Relaxed point defects in Mg3TeSe2 (Cc)

Each is one defect in a periodic cell, named by the atoms that it adds and removes. Nearby atoms may have rearranged, and its site needn't be the most stable one. Unless it was free, the lattice is the bulk crystal's, which may come from another functional.

Li in place of one Mg atom (LiMg23Se16Te8, atomic moments summing to 0.6 μB), relaxed in r2SCAN+rVV10:
48
Lattice="-6.1921 6.4696 7.0344 -6.1921 -6.4696 7.0344 8.7307 6.4696 7.0316" pbc="T T T"
Mg -1.28 -0.994 3.533
Li -0.991 2.993 3.562
Se 1.382 3.272 4.427
Se -2.373 1.094 4.479
Mg -2.478 1.001 7.006
Mg 1.5 3.331 6.985
Mg -6.02 3.387 7.046
Mg -6.027 -1.264 7.202
Mg 5.169 5.249 7.194
Mg -2.203 5.081 7.263
Te 0.143 1.104 7.942
Se -3.587 -1.116 7.981
Se -3.617 3.109 7.983
Se 3.884 3.165 7.975
Se 0.206 5.361 7.965
Se 7.603 5.404 7.978
Mg 0.042 5.388 10.548
Mg -3.698 -1.103 10.561
Mg -3.507 3.074 10.57
Mg 3.947 3.105 10.559
Mg 0.229 9.569 10.552
Mg 0.205 1.228 10.695
Mg -7.225 1.303 10.69
Mg -3.52 7.695 10.686
Mg 3.969 7.693 10.718
Te -4.821 5.358 11.43
Te -1.075 -1.108 11.473
Te -8.605 -0.983 11.534
Se -4.812 1.054 11.484
Se 2.634 1.091 11.498
Se -8.565 3.322 11.484
Se -1.105 3.29 11.483
Te 2.64 5.365 11.474
Se -1.081 7.532 11.453
Se 2.631 9.761 11.491
Mg -1.206 7.526 14.046
Mg -4.923 1.055 14.06
Mg 2.459 1.104 14.088
Mg -8.457 3.372 14.064
Mg -0.979 3.366 14.079
Mg -4.756 5.248 14.199
Te -9.75 1.007 14.844
Te -2.321 1.112 14.989
Se -6.056 3.171 14.994
Se -2.319 5.392 14.988
Te 1.412 7.564 14.972
Se 1.378 3.21 15.054
Mg -2.5 5.42 17.56

Li in place of one Mg atom (LiMg47Se32Te16, charge -1), relaxed in r2SCAN+rVV10:
96
Lattice="4.9227 0 -14.0673 -14.9228 0 0.0028 -7.4614 12.9393 0.0014" pbc="T T T"
Mg -6.299 7.498 -14.054
Mg -2.348 9.847 -14.055
Mg -10.027 1.105 -14.05
Mg -6.102 3.416 -14.042
Mg 1.436 3.386 -14.04
Mg -13.678 7.537 -14.048
Mg -9.841 9.799 -14.038
Li -9.799 5.205 -13.871
Mg -2.36 5.249 -13.903
Mg -13.555 11.716 -13.902
Mg -6.099 11.716 -13.904
Te -7.387 1.11 -13.158
Te 0.071 1.118 -13.158
Se -7.392 5.402 -13.15
Te -11.086 7.527 -13.176
Te -3.659 7.586 -13.154
Se -11.125 3.181 -13.128
Se -3.67 3.176 -13.13
Se 0.079 5.404 -13.137
Se -14.864 9.645 -13.129
Se -7.402 9.648 -13.134
Se -11.111 11.872 -13.135
Se -3.653 11.869 -13.137
Mg -11.048 3.093 -10.593
Mg -7.518 5.399 -10.619
Mg -0.032 5.403 -10.561
Mg -7.32 9.55 -10.553
Mg -11.238 11.869 -10.56
Mg -3.779 11.877 -10.56
Mg -3.585 3.101 -10.545
Mg -11.057 7.691 -10.461
Mg -14.769 9.56 -10.545
Mg -7.333 1.231 -10.41
Mg 0.14 1.224 -10.406
Mg -3.6 7.684 -10.402
Se -4.888 1.068 -9.619
Se 2.575 1.068 -9.611
Se -8.638 3.294 -9.616
Se -1.172 3.291 -9.612
Te -12.346 5.358 -9.632
Te -4.903 5.356 -9.629
Se -8.621 7.53 -9.622
Se -1.157 7.536 -9.618
Se -12.36 9.759 -9.611
Se -4.906 9.76 -9.614
Te -16.083 11.827 -9.632
Te -8.62 11.826 -9.633
Mg -8.742 7.533 -7.051
Mg -12.47 1.072 -7.033
Mg -5.005 1.068 -7.039
Mg -8.545 3.38 -7.039
Mg -1.076 3.383 -7.023
Mg -16.193 7.531 -7.033
Mg -12.274 9.84 -7.027
Mg -4.813 9.844 -7.027
Mg -12.293 5.249 -6.882
Mg -4.823 5.247 -6.878
Mg -16.017 11.714 -6.877
Mg -8.557 11.719 -6.878
Te -9.849 1.111 -6.115
Te -2.39 1.116 -6.112
Se -13.593 3.177 -6.085
Se -6.137 3.178 -6.092
Se -9.848 5.401 -6.096
Se -2.387 5.402 -6.096
Te -13.583 7.586 -6.104
Te -6.127 7.581 -6.113
Se -17.327 9.645 -6.089
Se -9.861 9.648 -6.093
Se -13.575 11.871 -6.098
Se -6.115 11.87 -6.096
Mg -13.533 3.148 -3.478
Mg -6.035 3.096 -3.499
Mg -9.98 5.404 -3.511
Mg -2.445 5.403 -3.497
Mg -17.227 9.549 -3.493
Mg -9.779 9.557 -3.5
Mg -13.696 11.864 -3.512
Mg -6.236 11.884 -3.511
Mg -9.792 1.228 -3.356
Mg -6.05 7.691 -3.354
Mg -2.317 1.238 -3.348
Mg -13.548 7.637 -3.331
Se -7.346 1.067 -2.586
Se 0.121 1.071 -2.578
Se -11.095 3.288 -2.574
Se -3.634 3.299 -2.573
Te -7.358 5.358 -2.595
Se -11.081 7.542 -2.58
Se -3.617 7.532 -2.581
Se -14.819 9.758 -2.575
Se -7.362 9.764 -2.579
Te -18.538 11.822 -2.596
Te -11.076 11.834 -2.597
Te -14.819 5.355 -2.513
Mg -7.465 1.066 0

Li in place of one Mg atom (LiMg47Se32Te16, charge +1), relaxed in r2SCAN+rVV10:
96
Lattice="4.9227 0 -14.0673 -14.9228 0 0.0028 -7.4614 12.9393 0.0014" pbc="T T T"
Mg -2.547 0.987 -14.061
Mg -6.248 7.507 -14.058
Mg -10.049 1.01 -13.995
Mg 1.372 3.319 -14.029
Mg -6.04 3.376 -13.99
Mg -2.312 9.803 -14.033
Mg -2.382 5.213 -13.92
Mg -13.568 11.699 -13.923
Mg -6.092 11.68 -13.916
Te -10.958 7.203 -13.835
Li -9.553 4.747 -13.649
Te -7.394 1.095 -13.172
Se 0.067 5.371 -13.15
Se -7.433 9.614 -13.161
Te 0.054 1.053 -13.139
Se -11.199 3.059 -13.082
Se -3.63 3.118 -13.117
Se -7.276 5.395 -13.107
Te -3.633 7.561 -13.141
Se -14.786 9.577 -13.136
Se -11.122 11.755 -13.149
Se -3.659 11.793 -13.11
Mg -7.457 5.372 -10.579
Mg -0.106 5.419 -10.575
Mg -14.822 9.55 -10.551
Mg -7.322 9.598 -10.577
Mg -11.228 11.875 -10.572
Mg -11.034 3.03 -10.549
Mg -3.574 3.095 -10.532
Mg -3.803 11.897 -10.536
Mg -7.327 1.23 -10.419
Mg 0.123 1.224 -10.392
Mg -3.624 7.707 -10.393
Mg -11.056 7.645 -10.037
Te -12.389 5.319 -9.68
Se -8.592 7.533 -9.659
Te -16.094 11.837 -9.656
Se -4.89 1.06 -9.642
Se 2.54 1.076 -9.553
Se -8.629 3.293 -9.617
Se -1.166 3.301 -9.587
Te -4.865 5.357 -9.6
Se -1.183 7.543 -9.601
Se -12.382 9.746 -9.643
Se -4.931 9.78 -9.621
Te -8.637 11.829 -9.624
Mg -5.014 1.101 -7.067
Mg -8.721 7.57 -7.054
Mg -12.516 1.116 -6.981
Mg -8.54 3.406 -7.041
Mg -1.121 3.4 -7.002
Mg -16.238 7.572 -7.024
Mg -12.316 9.871 -7.017
Mg -4.849 9.906 -7.04
Mg -12.289 5.275 -6.893
Mg -4.824 5.267 -6.855
Mg -8.589 11.731 -6.873
Mg -16.061 11.778 -6.903
Te -6.128 7.619 -6.156
Se -13.609 11.914 -6.15
Te -2.412 1.13 -6.113
Te -9.89 1.173 -6.107
Se -6.14 3.2 -6.094
Se -9.856 5.441 -6.134
Te -13.617 7.581 -6.096
Se -17.359 9.701 -6.133
Se -9.9 9.655 -6.11
Se -6.159 11.915 -6.071
Se -13.64 3.27 -5.988
Se -2.38 5.433 -6.036
Mg -9.993 5.473 -3.555
Mg -17.308 9.659 -3.561
Mg -13.711 12.003 -3.577
Mg -13.404 2.916 -3.469
Mg -6.071 3.146 -3.508
Mg -2.663 5.509 -3.487
Mg -9.815 9.619 -3.514
Mg -6.29 11.91 -3.499
Mg -9.809 1.287 -3.356
Mg -2.386 1.27 -3.366
Mg -6.196 7.755 -3.414
Mg -13.503 7.905 -3.365
Se -3.763 7.66 -2.677
Se -14.885 9.923 -2.678
Se -7.379 1.137 -2.572
Se -3.662 3.345 -2.559
Te -7.398 5.395 -2.607
Se -11.099 7.589 -2.583
Se -7.427 9.819 -2.554
Te -18.595 11.906 -2.602
Te -11.123 11.874 -2.603
Se 0.043 1.111 -2.531
Se -11.111 3.378 -2.537
Te -15.081 5.878 -2.126
Mg -18.721 7.459 -0.133
Mg -14.704 9.822 -0.125
